Relaxed structures from a DFT study of interstitial C in Al2O3 (R-3c)

They can include metastable forms and reference structures, such as a clean host or a free molecule. Learned potentials proposed many of the starting structures, and made any amorphous part.

A periodic cell (Al76CO114, charge +2), relaxed in HSE06:
191
Lattice="4.7596 10.9917 -4.3321 7.1393 -9.6178 -4.3321 -11.8989 -1.374 -4.3321" pbc="T T T"
Al 0.007 0 -11.05
Al -0.001 -2.748 -10.582
Al -2.382 1.364 -10.587
Al 2.384 1.369 -10.568
O 6.227 -0.002 -9.751
O -3.108 2.856 -9.765
O -0.922 4.105 -9.758
O -3.109 -5.39 -9.75
O -0.928 -4.113 -9.735
O -3.106 -2.863 -9.74
O 1.649 -2.853 -9.749
O -0.731 -1.27 -9.726
O 4.04 -1.259 -9.747
O -3.302 -0.008 -9.746
O 1.453 -0.006 -9.732
O -0.735 1.248 -9.735
O 4.036 1.266 -9.738
O 1.656 2.857 -9.739
O -3.108 5.37 -9.749
Al -4.76 -5.515 -8.916
Al -0.002 -5.491 -8.911
Al -2.383 -1.377 -8.894
Al 2.39 -1.375 -8.914
Al 7.127 -1.385 -8.901
Al 0.002 2.741 -8.915
Al -4.76 2.754 -8.922
Al 4.757 2.752 -8.903
Al -2.392 6.854 -8.904
Al -4.743 -8.252 -8.413
Al -2.391 -4.121 -8.411
Al 2.391 -4.124 -8.439
Al -4.78 0.014 -8.444
Al -0.011 -0.008 -8.401
Al 4.765 0.002 -8.424
Al 9.53 -0.002 -8.36
Al -2.384 4.121 -8.438
Al 2.379 4.132 -8.429
Al -4.747 8.246 -8.393
O -3.836 -9.624 -7.572
O -6.398 -8.38 -7.598
O -1.649 -8.351 -7.569
O -4.027 -6.77 -7.585
O 0.726 -6.75 -7.576
O -6.217 -5.519 -7.598
O -1.458 -5.483 -7.566
O 3.31 -5.501 -7.591
O -4.052 -4.262 -7.602
O 5.496 -4.257 -7.589
O 0.74 -4.242 -7.595
O -6.427 -2.647 -7.596
O 3.121 -2.637 -7.593
O 7.878 -2.643 -7.594
O -3.903 -1.393 -7.602
O 5.692 -1.381 -7.59
O 10.443 -1.378 -7.584
O -6.409 -0.106 -7.579
O 3.114 -0.113 -7.585
O 7.874 -0.122 -7.594
O -4.048 1.513 -7.628
O 0.73 1.482 -7.568
O 5.488 1.491 -7.587
O 10.259 1.477 -7.581
O 8.07 2.73 -7.592
O -6.227 2.752 -7.586
O -1.451 2.752 -7.598
O 3.302 2.771 -7.574
O -4.039 4.02 -7.599
O 0.737 4.021 -7.58
O 5.487 4.018 -7.583
O -6.423 5.609 -7.59
O -1.654 5.603 -7.586
O 3.117 5.711 -7.592
O -3.836 6.869 -7.578
O 0.978 6.897 -7.565
O -6.42 8.134 -7.584
O -1.651 8.124 -7.577
O -4.023 9.732 -7.556
O -1.677 -2.616 -7.52
O 0.913 -1.379 -7.542
O -1.677 -0.13 -7.539
Al -7.132 -6.89 -6.75
Al -4.824 -2.812 -6.761
Al 0.006 -2.791 -6.795
Al 4.777 -2.761 -6.751
Al -2.407 1.398 -6.806
Al -2.381 -6.871 -6.74
Al 2.381 -6.865 -6.742
Al 9.519 -2.758 -6.728
Al -7.132 1.384 -6.726
Al 2.4 1.383 -6.748
Al 7.135 1.369 -6.747
Al -4.763 5.498 -6.748
Al -0.027 5.488 -6.748
Al 4.769 5.5 -6.736
Al -2.377 9.614 -6.733
Al 2.347 -9.603 -6.265
Al -4.775 -5.517 -6.27
Al 0.009 -5.498 -6.259
Al 4.765 -5.522 -6.274
Al -7.134 -1.355 -6.253
Al 2.426 -1.386 -6.278
Al 7.143 -1.382 -6.255
Al -2.655 -1.336 -6.252
Al -4.774 2.764 -6.278
Al 0.004 2.759 -6.271
Al 4.77 2.761 -6.262
Al -2.38 6.875 -6.259
Al -9.529 2.742 -6.24
Al 2.317 6.745 -6.169
Al 7.157 6.86 -6.246
O -3.427 -2.857 -5.482
O -3.276 0.254 -5.52
O -3.109 2.688 -5.454
O 4.006 6.802 -5.467
O 3.827 9.62 -5.46
O 4.027 -9.733 -5.43
O 1.647 -8.128 -5.416
O 3.841 -6.884 -5.423
O -0.925 -6.849 -5.398
O -3.115 -5.623 -5.421
O 1.661 -5.614 -5.418
O 6.411 -5.647 -5.424
O -5.533 -4.048 -5.421
O -0.695 -3.958 -5.423
O 4.065 -4.029 -5.431
O 1.544 -2.784 -5.423
O 6.227 -2.763 -5.43
O -8.042 -2.749 -5.409
O -10.181 -1.485 -5.361
O -5.503 -1.489 -5.411
O 4.053 -1.496 -5.424
O -7.863 0.123 -5.405
O 1.742 0.125 -5.416
O 6.412 0.111 -5.431
O -10.447 1.351 -5.407
O -5.712 1.408 -5.413
O -0.92 1.378 -5.421
O 3.867 1.389 -5.411
O -7.885 2.648 -5.407
O 1.652 2.618 -5.398
O 6.412 2.642 -5.431
O -5.492 4.244 -5.426
O -0.733 4.228 -5.422
O 4.017 4.254 -5.425
O 1.432 5.435 -5.393
O -3.303 5.507 -5.42
O 6.201 5.503 -5.417
O -0.716 6.749 -5.426
O 1.678 8.319 -5.442
O 6.426 8.352 -5.403
O -0.432 -1.403 -5.24
Al -2.394 -4.138 -4.652
Al 4.767 -8.245 -4.574
Al 2.459 -4.178 -4.586
Al -4.825 0.023 -4.577
Al 4.778 -0.011 -4.58
Al 0.183 0.183 -4.577
Al -2.379 4.144 -4.589
Al 4.771 8.239 -4.568
C -1.655 -1.371 -4.542
Al -9.492 0.013 -4.537
Al 2.383 4.095 -4.546
Al -2.465 1.431 -4.211
Al 2.382 -6.89 -4.093
Al -4.785 -2.761 -4.106
Al 4.774 -2.762 -4.107
Al 0.273 -2.749 -4.088
Al -7.151 1.397 -4.086
Al 2.47 1.391 -4.085
Al 0 5.475 -4.082
Al 4.759 5.488 -4.083
O -1.599 -2.487 -3.611
O -1.567 -0.238 -3.595
O 3.12 -5.405 -3.258
O -4.043 -1.269 -3.255
O -4.034 1.262 -3.256
O -1.656 2.809 -3.269
O 3.104 5.388 -3.258
O 0.958 -4.139 -3.233
O 3.13 -2.88 -3.25
O 0.81 -1.236 -3.168
O -6.226 0.011 -3.247
O 3.326 0.004 -3.238
O 0.741 1.247 -3.224
O 3.119 2.867 -3.237
O 0.921 4.101 -3.237
Al 2.463 -1.392 -2.374
Al -0.012 2.737 -2.399
Al -2.48 -1.372 -2.282
Al 0.138 -0.046 -1.829
O -0.74 1.413 -1.142

A periodic cell (Al76CO114), relaxed in HSE06:
191
Lattice="4.7596 10.9917 -4.3321 7.1393 -9.6178 -4.3321 -11.8989 -1.374 -4.3321" pbc="T T T"
Al 0 -0.003 -11.065
Al 0.002 -2.754 -10.599
Al -2.383 1.367 -10.584
Al 2.374 1.368 -10.578
O -3.118 -5.382 -9.751
O -0.923 -4.126 -9.753
O -3.12 -2.864 -9.767
O 1.653 -2.871 -9.758
O -0.733 -1.269 -9.75
O -3.314 -0.01 -9.751
O 6.214 -0.004 -9.751
O 4.029 -1.266 -9.747
O 1.452 -0.006 -9.741
O 4.023 1.249 -9.738
O -0.731 1.256 -9.746
O -3.106 2.854 -9.746
O 1.644 2.855 -9.738
O -0.92 4.117 -9.745
O -3.106 5.374 -9.737
Al -4.77 -5.499 -8.903
Al -0.001 -5.514 -8.922
Al -2.384 -1.386 -8.934
Al 2.379 -1.386 -8.897
Al 7.146 -1.369 -8.917
Al -4.756 2.75 -8.904
Al -0.006 2.741 -8.903
Al 4.753 2.724 -8.894
Al -2.389 6.871 -8.903
Al -4.757 -8.247 -8.405
Al -2.405 -4.143 -8.444
Al 2.412 -4.138 -8.445
Al -4.792 0.021 -8.447
Al -0.009 -0.009 -8.421
Al 4.746 -0.016 -8.415
Al 9.519 -0.002 -8.428
Al -2.382 4.132 -8.424
Al 2.381 4.122 -8.42
Al -4.761 8.247 -8.417
O -3.835 -9.62 -7.568
O -6.408 -8.364 -7.57
O -1.659 -8.36 -7.571
O -4.032 -6.762 -7.573
O 0.721 -6.781 -7.571
O -6.215 -5.505 -7.576
O -1.461 -5.508 -7.592
O 3.306 -5.497 -7.572
O 0.758 -4.31 -7.63
O -4.047 -4.247 -7.589
O 5.496 -4.226 -7.589
O 3.122 -2.653 -7.596
O -6.434 -2.643 -7.585
O -1.698 -2.65 -7.622
O 7.87 -2.632 -7.595
O -3.923 -1.391 -7.622
O 0.926 -1.432 -7.626
O 5.681 -1.38 -7.584
O 10.441 -1.376 -7.586
O -6.424 -0.108 -7.581
O -1.689 -0.079 -7.601
O 3.094 -0.129 -7.569
O 7.866 -0.119 -7.59
O -4.045 1.503 -7.597
O 0.712 1.479 -7.569
O 5.479 1.472 -7.578
O 10.249 1.478 -7.575
O 3.293 2.738 -7.572
O 8.063 2.733 -7.573
O -6.225 2.75 -7.58
O -1.459 2.772 -7.588
O -4.034 4.017 -7.589
O 0.731 4.021 -7.58
O 5.484 3.991 -7.574
O -6.413 5.607 -7.588
O -1.647 5.618 -7.584
O 3.118 5.614 -7.582
O -3.837 6.871 -7.583
O 0.944 6.887 -7.592
O -6.412 8.129 -7.578
O -1.651 8.135 -7.583
O -4.033 9.728 -7.572
Al -0.036 -2.906 -6.937
Al 9.515 -2.744 -6.75
Al -7.129 -6.883 -6.731
Al -2.386 -6.874 -6.734
Al 2.38 -6.873 -6.726
Al -4.825 -2.8 -6.745
Al 4.759 -2.754 -6.739
Al -7.144 1.381 -6.733
Al -2.392 1.427 -6.73
Al 2.367 1.355 -6.731
Al 7.133 1.362 -6.747
Al -4.76 5.495 -6.747
Al 0.007 5.521 -6.745
Al 4.762 5.474 -6.727
Al -2.385 9.614 -6.732
Al -4.759 -5.51 -6.253
Al 4.772 -5.511 -6.262
Al -7.155 -1.365 -6.255
Al 7.129 -1.378 -6.269
Al -2.688 -1.298 -6.313
Al 4.752 2.74 -6.257
Al -9.523 2.753 -6.257
Al -4.773 2.751 -6.26
Al 0.005 2.799 -6.263
Al -2.377 6.874 -6.26
Al 2.392 6.872 -6.278
Al 2.384 -9.623 -6.246
Al 0.009 -5.562 -6.246
Al 2.349 -1.428 -6.221
Al 7.15 6.862 -6.241
O -0.204 -1.811 -5.576
O -3.267 0.24 -5.45
O 4.021 -9.738 -5.391
O 1.646 -8.156 -5.398
O 6.43 -8.118 -5.376
O -0.93 -6.902 -5.408
O 3.845 -6.886 -5.41
O 1.664 -5.66 -5.406
O -3.105 -5.608 -5.416
O 6.418 -5.608 -5.408
O -0.701 -4.094 -5.441
O -5.512 -4.025 -5.421
O 4.093 -4.043 -5.402
O 1.652 -2.901 -5.388
O -3.367 -2.77 -5.443
O -8.067 -2.742 -5.408
O 6.223 -2.745 -5.415
O -10.248 -1.484 -5.396
O -5.509 -1.484 -5.415
O 4.032 -1.499 -5.413
C -1.119 -0.967 -5.351
O -7.883 0.115 -5.411
O 1.646 0.13 -5.394
O 6.396 0.111 -5.429
O -10.436 1.388 -5.399
O -5.725 1.395 -5.41
O 3.84 1.372 -5.408
O -0.956 1.535 -5.375
O -7.884 2.638 -5.414
O 1.653 2.647 -5.41
O 6.404 2.636 -5.419
O -3.135 2.689 -5.411
O -5.49 4.23 -5.43
O 4.029 4.233 -5.414
O -0.721 4.274 -5.42
O -3.297 5.499 -5.422
O 1.465 5.507 -5.423
O 6.219 5.487 -5.406
O -0.722 6.775 -5.427
O 4.034 6.761 -5.427
O 1.665 8.357 -5.441
O 6.412 8.352 -5.409
O 3.838 9.611 -5.405
Al 4.766 -8.25 -4.566
Al 2.473 -4.215 -4.562
Al -2.347 -4.106 -4.603
Al -9.525 0.003 -4.56
Al -4.822 0.028 -4.555
Al 4.755 -0.015 -4.579
Al -2.365 4.139 -4.573
Al 2.377 4.134 -4.573
Al 4.761 8.238 -4.573
Al 0.023 0.243 -4.448
Al 2.377 -6.909 -4.085
Al 0.179 -2.824 -4.078
Al 4.757 -2.759 -4.091
Al -4.762 -2.742 -4.095
Al -7.162 1.374 -4.086
Al -2.428 1.413 -4.078
Al 2.424 1.392 -4.089
Al 0.003 5.507 -4.099
Al 4.76 5.494 -4.09
O -1.591 -2.817 -3.33
O -4.022 -1.249 -3.263
O 3.108 5.39 -3.253
O 3.129 -5.421 -3.244
O 0.966 -4.18 -3.216
O 3.136 -2.884 -3.208
O 0.735 -1.244 -3.232
O -6.232 -0.001 -3.246
O 3.302 0 -3.243
O -4.06 1.273 -3.23
O 0.773 1.318 -3.197
O -1.651 2.883 -3.231
O 3.115 2.874 -3.247
O 0.924 4.135 -3.247
O -1.491 0.119 -3.114
Al -2.362 -1.358 -2.419
Al 2.384 -1.379 -2.4
Al 0.002 2.779 -2.375
Al -0.004 0 -1.867

A periodic cell (Al76CO114, charge +1, net moment 1 μB), relaxed in HSE06:
191
Lattice="4.7596 10.9917 -4.3321 7.1393 -9.6178 -4.3321 -11.8989 -1.374 -4.3321" pbc="T T T"
Al -0.015 0.126 -11.084
Al 0.15 -2.46 -10.727
Al -2.395 1.395 -10.591
Al 2.401 1.387 -10.588
C -0.789 -4.495 -10
O 1.711 -2.806 -9.796
O -0.725 -1.138 -9.797
O 1.466 0.027 -9.754
O -0.731 1.32 -9.761
O 1.656 2.873 -9.752
O -3.07 -5.356 -9.735
O -3.06 -2.889 -9.744
O 4.045 -1.256 -9.744
O -3.304 0.007 -9.75
O 6.224 -0.003 -9.738
O 4.043 1.264 -9.744
O -3.118 2.869 -9.744
O -0.93 4.133 -9.746
O -3.116 5.384 -9.747
O -0.576 -3.485 -9.381
Al -4.785 -5.503 -8.908
Al 2.401 -1.35 -8.9
Al 7.129 -1.376 -8.913
Al -2.373 -1.349 -8.912
Al 4.767 2.747 -8.901
Al -4.766 2.75 -8.903
Al 0.002 2.772 -8.905
Al -2.385 6.863 -8.901
Al 0.134 -5.758 -8.789
Al -4.729 8.265 -8.455
Al -4.765 -8.22 -8.439
Al 2.399 -4.123 -8.406
Al -4.763 0.001 -8.422
Al 0.008 0.022 -8.432
Al 4.768 0.005 -8.416
Al 9.514 0.026 -8.433
Al -2.387 4.121 -8.423
Al 2.382 4.121 -8.423
Al -2.508 -4.112 -8.296
O -6.395 8.247 -7.653
O -3.829 -9.573 -7.596
O -1.647 -8.362 -7.573
O -6.413 -8.338 -7.589
O -4.028 -6.736 -7.593
O -6.229 -5.496 -7.585
O -1.444 -5.483 -7.604
O 3.306 -5.511 -7.573
O -4.097 -4.225 -7.552
O 5.481 -4.235 -7.584
O -6.419 -2.636 -7.579
O 3.11 -2.633 -7.58
O 7.831 -2.639 -7.605
O -3.841 -1.376 -7.587
O 0.913 -1.388 -7.603
O 5.683 -1.369 -7.575
O 10.465 -1.338 -7.582
O -6.412 -0.118 -7.582
O -1.647 -0.113 -7.593
O 3.108 -0.112 -7.583
O 7.877 -0.118 -7.567
O -4.032 1.486 -7.581
O 0.73 1.493 -7.587
O 5.492 1.486 -7.574
O 10.244 1.517 -7.597
O 3.304 2.747 -7.585
O -6.228 2.755 -7.566
O -1.46 2.751 -7.582
O 8.061 2.753 -7.573
O -4.04 4.011 -7.577
O 0.727 4.014 -7.589
O 5.488 4.009 -7.578
O -1.66 5.604 -7.58
O 3.104 5.608 -7.584
O -3.841 6.873 -7.592
O 0.918 6.867 -7.582
O -1.655 8.126 -7.577
O -4.026 9.737 -7.582
O 0.742 -6.862 -7.526
O 0.771 -4.298 -7.533
O -1.688 -2.64 -7.535
O -6.432 5.64 -7.539
Al 9.448 -2.749 -6.877
Al -7.147 -6.862 -6.739
Al -2.381 -6.871 -6.739
Al 2.409 -6.897 -6.71
Al 0.008 -2.761 -6.73
Al -4.786 -2.722 -6.712
Al 4.762 -2.746 -6.74
Al -7.139 1.353 -6.738
Al -2.373 1.371 -6.743
Al 2.38 1.375 -6.743
Al 7.141 1.378 -6.735
Al -4.742 5.498 -6.731
Al -0.008 5.494 -6.747
Al 4.754 5.491 -6.746
Al -2.379 9.602 -6.727
Al 2.384 -9.629 -6.25
Al 4.759 -5.493 -6.263
Al -7.147 -1.388 -6.264
Al 2.38 -1.377 -6.257
Al -9.511 2.734 -6.265
Al -4.746 2.727 -6.264
Al -0.004 2.744 -6.263
Al 4.759 2.745 -6.257
Al -2.381 6.869 -6.257
Al 2.366 6.866 -6.265
Al 7.136 6.87 -6.258
Al -4.779 -5.492 -6.244
Al 0.014 -5.49 -6.199
Al -2.382 -1.376 -6.249
Al 7.136 -1.363 -6.25
O 4.033 -9.729 -5.412
O 1.666 -8.145 -5.399
O 6.414 -8.123 -5.423
O -0.921 -6.865 -5.413
O 3.844 -6.869 -5.412
O -3.108 -5.597 -5.43
O 1.661 -5.623 -5.395
O 6.413 -5.6 -5.424
O -5.5 -4.008 -5.404
O -0.732 -4.01 -5.408
O 4.033 -4.009 -5.416
O -8.065 -2.758 -5.423
O 1.457 -2.752 -5.417
O -3.313 -2.748 -5.41
O 6.227 -2.745 -5.416
O -10.241 -1.476 -5.438
O -5.493 -1.488 -5.413
O -0.726 -1.49 -5.417
O 4.034 -1.488 -5.417
O -7.869 0.068 -5.408
O -3.103 0.107 -5.419
O 1.65 0.108 -5.425
O 6.416 0.112 -5.41
O -10.443 1.383 -5.423
O -5.674 1.354 -5.409
O -0.921 1.369 -5.424
O 3.835 1.372 -5.419
O -7.865 2.528 -5.39
O -3.104 2.625 -5.417
O 1.647 2.632 -5.423
O 6.407 2.638 -5.409
O -5.455 4.207 -5.383
O -0.735 4.228 -5.419
O 4.031 4.231 -5.427
O -3.302 5.492 -5.412
O 1.444 5.491 -5.428
O 6.207 5.506 -5.4
O -0.736 6.754 -5.42
O 4.022 6.757 -5.416
O 1.653 8.352 -5.406
O 6.403 8.356 -5.417
O 3.832 9.628 -5.433
Al 4.765 -8.234 -4.576
Al -2.388 -4.119 -4.567
Al 2.384 -4.123 -4.569
Al -9.532 0.003 -4.582
Al -4.742 -0.012 -4.569
Al 0.001 -0.002 -4.583
Al 4.756 0.001 -4.576
Al -2.384 4.109 -4.575
Al 2.371 4.111 -4.595
Al 4.743 8.252 -4.638
Al 2.381 -6.871 -4.077
Al -4.767 -2.753 -4.081
Al -0.002 -2.746 -4.088
Al 4.752 -2.745 -4.09
Al -7.145 1.264 -4.085
Al -2.374 1.37 -4.094
Al 2.379 1.37 -4.097
Al -0.023 5.476 -4.114
Al 4.754 5.491 -4.105
O 3.102 -2.86 -3.252
O 0.727 -1.262 -3.255
O -1.455 0 -3.255
O 3.301 -0.004 -3.26
O 0.728 1.263 -3.26
O -1.65 2.858 -3.254
O 3.108 2.851 -3.25
O 3.071 5.359 -3.318
O 3.102 -5.382 -3.242
O 0.917 -4.123 -3.247
O -1.654 -2.862 -3.248
O -4.025 -1.272 -3.247
O -6.203 -0.038 -3.239
O -4.021 1.247 -3.244
O 0.915 4.126 -3.249
Al -2.377 -1.373 -2.414
Al 2.375 -1.371 -2.425
Al 0 2.747 -2.419
Al 0.002 0.012 -1.939

A periodic cell (Al76CO114), relaxed in HSE06:
191
Lattice="4.7596 10.9917 -4.3321 7.1393 -9.6178 -4.3321 -11.8989 -1.374 -4.3321" pbc="T T T"
Al 0 -0.006 -11.078
Al 0.009 -2.755 -10.603
Al -2.376 1.382 -10.595
Al 2.373 1.373 -10.586
O -3.116 -5.373 -9.752
O -0.918 -4.128 -9.762
O 1.659 -2.866 -9.755
O -0.714 -1.269 -9.769
O -3.108 2.872 -9.763
O -3.101 -2.852 -9.745
O 4.032 -1.267 -9.747
O -3.296 0.007 -9.745
O 1.463 -0.006 -9.747
O 6.2 0.004 -9.73
O -0.727 1.258 -9.746
O 4.019 1.258 -9.74
O 1.646 2.851 -9.739
O -0.922 4.122 -9.747
O -3.109 5.387 -9.749
Al -4.76 -5.489 -8.899
Al 0.006 -5.489 -8.913
Al -2.36 -1.364 -8.942
Al 2.392 -1.386 -8.908
Al 7.14 -1.373 -8.905
Al 0 2.746 -8.905
Al 4.759 2.74 -8.903
Al -4.774 2.759 -8.928
Al -2.382 6.872 -8.905
Al -4.76 -8.238 -8.415
Al -2.377 -4.146 -8.44
Al 2.402 -4.131 -8.436
Al -4.758 0.01 -8.425
Al 0.034 -0.016 -8.436
Al 4.762 -0.001 -8.417
Al 9.524 -0.001 -8.433
Al -2.387 4.131 -8.433
Al 2.377 4.11 -8.417
Al -4.76 8.239 -8.426
O -4.066 1.554 -7.675
O -3.841 -9.62 -7.578
O -6.408 -8.354 -7.578
O -1.682 -8.351 -7.573
O -4.032 -6.755 -7.575
O 0.721 -6.756 -7.57
O -6.214 -5.493 -7.578
O -1.456 -5.501 -7.577
O 3.317 -5.498 -7.577
O 0.76 -4.261 -7.595
O -4.029 -4.236 -7.59
O 5.498 -4.228 -7.583
O -1.576 -2.694 -7.622
O -6.402 -2.633 -7.581
O 3.132 -2.644 -7.59
O 7.871 -2.631 -7.582
O 0.963 -1.394 -7.601
O 5.689 -1.371 -7.576
O 10.443 -1.374 -7.586
O -1.599 -0.164 -7.603
O -6.404 -0.105 -7.568
O 3.119 -0.114 -7.576
O 7.872 -0.108 -7.579
O 0.726 1.476 -7.573
O 5.486 1.484 -7.581
O 10.249 1.486 -7.581
O -1.457 2.749 -7.596
O 3.301 2.742 -7.576
O 8.065 2.748 -7.582
O -6.24 2.764 -7.588
O -4.03 4.022 -7.583
O 0.726 4 -7.576
O 5.486 4.009 -7.587
O -6.412 5.609 -7.59
O -1.65 5.605 -7.58
O 3.108 5.605 -7.583
O -3.838 6.868 -7.584
O 0.925 6.863 -7.58
O -6.407 8.129 -7.587
O -1.663 8.127 -7.573
O -4.039 9.728 -7.578
O -3.801 -1.367 -7.549
Al -2.387 1.372 -6.858
Al -7.136 -6.867 -6.74
Al -2.39 -6.866 -6.728
Al 2.386 -6.872 -6.736
Al -4.755 -2.753 -6.725
Al 0.106 -2.796 -6.749
Al 4.774 -2.749 -6.738
Al 9.523 -2.743 -6.749
Al -7.16 1.392 -6.739
Al 2.381 1.368 -6.734
Al 7.138 1.379 -6.741
Al -4.76 5.495 -6.747
Al 0.001 5.489 -6.739
Al 4.76 5.494 -6.744
Al -2.398 9.612 -6.725
Al -4.76 -5.496 -6.253
Al 0.004 -5.522 -6.256
Al -2.202 -1.574 -6.344
Al -7.16 -1.379 -6.26
Al 2.407 -1.377 -6.258
Al 7.145 -1.37 -6.257
Al -4.769 2.744 -6.261
Al 4.755 2.747 -6.261
Al -9.534 2.763 -6.263
Al -2.376 6.868 -6.262
Al 2.376 6.874 -6.261
Al 7.141 6.872 -6.262
Al 2.384 -9.628 -6.233
Al 4.774 -5.489 -6.246
Al -0.006 2.731 -6.246
C -3.458 0.245 -5.651
O -3.288 -2.829 -5.462
O -0.574 -1.57 -5.463
O 4.035 -9.729 -5.406
O 1.654 -8.138 -5.41
O 6.424 -8.122 -5.397
O -0.926 -6.884 -5.412
O 3.849 -6.871 -5.414
O -3.109 -5.627 -5.411
O 1.662 -5.622 -5.416
O 6.42 -5.6 -5.404
O -5.492 -4.021 -5.41
O -0.704 -4.041 -5.416
O 4.054 -4.013 -5.41
O -8.073 -2.754 -5.417
O 1.527 -2.79 -5.432
O 6.225 -2.743 -5.415
O -10.249 -1.491 -5.413
O -5.542 -1.526 -5.387
O 4.047 -1.484 -5.413
O -7.895 0.113 -5.416
O 1.664 0.106 -5.416
O 6.424 0.115 -5.404
O -10.441 1.38 -5.411
O -0.938 1.357 -5.395
O 3.842 1.374 -5.409
O -5.808 1.453 -5.399
O -3.115 2.631 -5.384
O 1.649 2.631 -5.414
O 6.401 2.636 -5.437
O -7.922 2.666 -5.405
O -5.484 4.235 -5.422
O -0.73 4.226 -5.415
O 4.026 4.236 -5.423
O -3.296 5.495 -5.418
O 1.455 5.494 -5.418
O 6.212 5.501 -5.426
O -0.727 6.756 -5.415
O 4.028 6.76 -5.425
O 1.652 8.355 -5.415
O 6.409 8.352 -5.42
O 3.838 9.612 -5.411
O -2.648 -0.508 -4.981
Al 4.767 -8.243 -4.569
Al -2.37 -4.147 -4.574
Al 2.408 -4.142 -4.573
Al -9.533 -0.007 -4.571
Al 0.013 -0.021 -4.576
Al 4.769 0.003 -4.568
Al -2.376 4.136 -4.572
Al 2.379 4.121 -4.578
Al 4.759 8.243 -4.581
Al -4.992 0.03 -4.531
Al 2.381 -6.876 -4.092
Al -4.763 -2.752 -4.079
Al 0.027 -2.769 -4.102
Al 4.768 -2.743 -4.089
Al -7.214 1.424 -4.091
Al 2.384 1.373 -4.09
Al 0.005 5.5 -4.092
Al 4.75 5.501 -4.097
Al -2.315 1.439 -3.997
O 3.114 -5.388 -3.253
O 0.933 -4.13 -3.253
O -1.651 -2.848 -3.272
O 0.74 -1.273 -3.255
O 3.103 2.866 -3.253
O 3.099 5.39 -3.26
O 3.119 -2.864 -3.247
O -4.113 -1.282 -3.179
O -6.285 0.034 -3.227
O -1.405 0.044 -3.164
O 3.307 -0.004 -3.249
O -4.016 1.258 -3.233
O 0.748 1.266 -3.243
O -1.619 2.893 -3.221
O 0.924 4.127 -3.247
Al -2.397 -1.365 -2.429
Al 2.379 -1.382 -2.41
Al 0.029 2.749 -2.386
Al 0.006 -0.001 -1.908
